Relaxed surfaces of InPd (Pm-3m)

Miller indices refer to the conventional cell with roughly a = 3.2 Å. A slab's termination, or an adsorbate's site, needn't be the most stable one. Unless it was free, the lattice is the bulk crystal's, which may come from another functional.

A (110) slab (7 In and 7 Pd atoms), relaxed in LDA:
14
Lattice="3.2144 0 0 0 4.5458 0 0 0 27.9775" pbc="T T F"
In 0 2.273 7.023
Pd 1.607 0 7.292
In 0 0 9.428
Pd 1.607 2.273 9.506
Pd 1.607 0 11.697
In 0 2.273 11.734
In 0 0 13.989
Pd 1.607 2.273 13.989
In 0 2.273 16.243
Pd 1.607 0 16.28
In 0 0 18.549
Pd 1.607 2.273 18.472
Pd 1.607 0 20.686
In 0 2.273 20.955

A (211) slab (24 In and 24 Pd atoms), relaxed in LDA:
48
Lattice="5.5675 0 0 0 9.0917 0 0 0 30.0872" pbc="T T F"
In 3.794 0 7.282
Pd 0.958 0 7.612
In 1.975 2.339 8.321
In 1.975 6.753 8.321
Pd 4.737 2.157 8.654
Pd 4.737 6.934 8.654
In 0.077 4.546 9.468
Pd 2.894 4.546 9.66
In 0.003 0 10.048
Pd 2.772 0 10.014
Pd 1.006 2.377 11.049
Pd 1.006 6.714 11.049
In 3.746 2.304 11.13
In 3.746 6.787 11.13
Pd 4.835 4.546 12.26
In 2.003 4.546 12.352
In 1.724 0 12.499
Pd 4.448 0 12.611
In 5.559 2.287 13.694
In 5.559 6.804 13.694
Pd 2.741 2.249 13.765
Pd 2.741 6.843 13.765
In 3.819 4.546 14.903
Pd 1.058 4.546 14.983
Pd 0.798 0 15.104
In 3.604 0 15.184
Pd 4.682 2.297 16.323
Pd 4.682 6.795 16.323
In 1.865 2.258 16.393
In 1.865 6.833 16.393
Pd 2.975 4.546 17.476
In 0.132 4.546 17.588
In 5.42 0 17.735
Pd 2.589 0 17.827
Pd 0.85 2.169 19.038
In 3.678 2.242 18.957
Pd 0.85 6.923 19.038
In 3.678 6.85 18.957
In 1.853 4.546 20.039
Pd 4.652 4.546 20.074
Pd 4.529 0 20.428
In 1.778 0 20.619
Pd 2.686 2.389 21.433
Pd 2.686 6.703 21.433
In 5.449 2.207 21.766
In 5.449 6.884 21.766
Pd 0.898 4.546 22.475
In 3.629 4.546 22.806

A (221) slab (30 In and 30 Pd atoms), relaxed in LDA:
60
Lattice="4.5458 0 0 0 13.6375 0 0 0 30.4119" pbc="T T F"
In 0 0.023 7.275
Pd 2.273 1.51 7.948
Pd 0 8.5 8.021
In 2.273 9.862 8.033
In 0 3.042 8.092
Pd 0 11.298 8.788
Pd 2.273 4.407 8.877
In 0 6.033 8.992
In 2.273 12.809 9.241
Pd 2.273 7.517 9.691
Pd 0 0.744 10.014
In 2.273 2.247 10.475
In 0 9.072 10.492
Pd 0 3.826 10.897
Pd 2.273 10.607 10.891
In 2.273 5.337 11.386
In 0 12.093 11.443
Pd 0 6.764 11.928
Pd 2.273 13.607 12.046
In 2.273 8.298 12.448
In 0 1.544 12.587
Pd 2.273 3.087 13.099
Pd 0 9.853 13.118
In 0 4.562 13.583
In 2.273 11.34 13.597
Pd 2.273 6.044 14.135
Pd 0 12.865 14.138
In 0 7.553 14.62
In 2.273 0.773 14.665
Pd 0 2.32 15.242
Pd 2.273 9.044 15.17
In 0 10.591 15.747
In 2.273 3.811 15.792
Pd 0 5.32 16.277
Pd 2.273 12.137 16.274
In 0 0.025 16.815
In 2.273 6.803 16.829
Pd 2.273 1.512 17.294
Pd 0 8.277 17.313
In 2.273 9.82 17.825
In 0 3.067 17.964
Pd 0 11.395 18.366
Pd 2.273 4.6 18.484
In 0 6.028 19.026
In 2.273 12.909 18.969
Pd 0 0.757 19.521
Pd 2.273 7.538 19.515
In 2.273 2.292 19.92
In 0 9.118 19.937
Pd 2.273 10.621 20.398
Pd 0 3.848 20.721
In 0 12.193 21.171
In 2.273 5.331 21.419
Pd 0 6.958 21.535
Pd 2.273 0.067 21.624
In 2.273 8.323 22.32
In 0 1.502 22.379
Pd 2.273 2.864 22.391
Pd 0 9.855 22.464
In 2.273 11.342 23.137

A (111) slab (16 In and 16 Pd atoms), relaxed in LDA:
32
Lattice="4.5458 0 0 0 7.8736 0 0 0 29.1866" pbc="T T F"
Pd 0 0.032 7.599
In 2.273 6.57 7.946
In 0 2.649 7.992
Pd 2.273 1.315 9.037
Pd 0 5.276 8.977
In 2.273 3.972 9.784
In 0 7.867 10.14
Pd 0 2.696 10.801
Pd 2.273 6.506 10.901
In 2.273 1.343 11.757
In 0 5.231 11.796
Pd 2.273 3.936 12.781
Pd 0 7.864 12.863
In 0 2.641 13.619
In 2.273 6.542 13.624
Pd 2.273 1.323 14.527
Pd 0 5.238 14.66
In 0 0.019 15.563
In 2.273 3.92 15.567
Pd 2.273 6.57 16.324
Pd 0 2.625 16.405
In 2.273 1.33 17.391
In 0 5.218 17.429
Pd 0 0.055 18.286
Pd 2.273 3.866 18.386
In 2.273 6.568 19.047
In 0 2.59 19.402
Pd 0 5.246 20.15
Pd 2.273 1.285 20.209
In 2.273 3.912 21.194
In 0 7.865 21.241
Pd 2.273 6.529 21.588
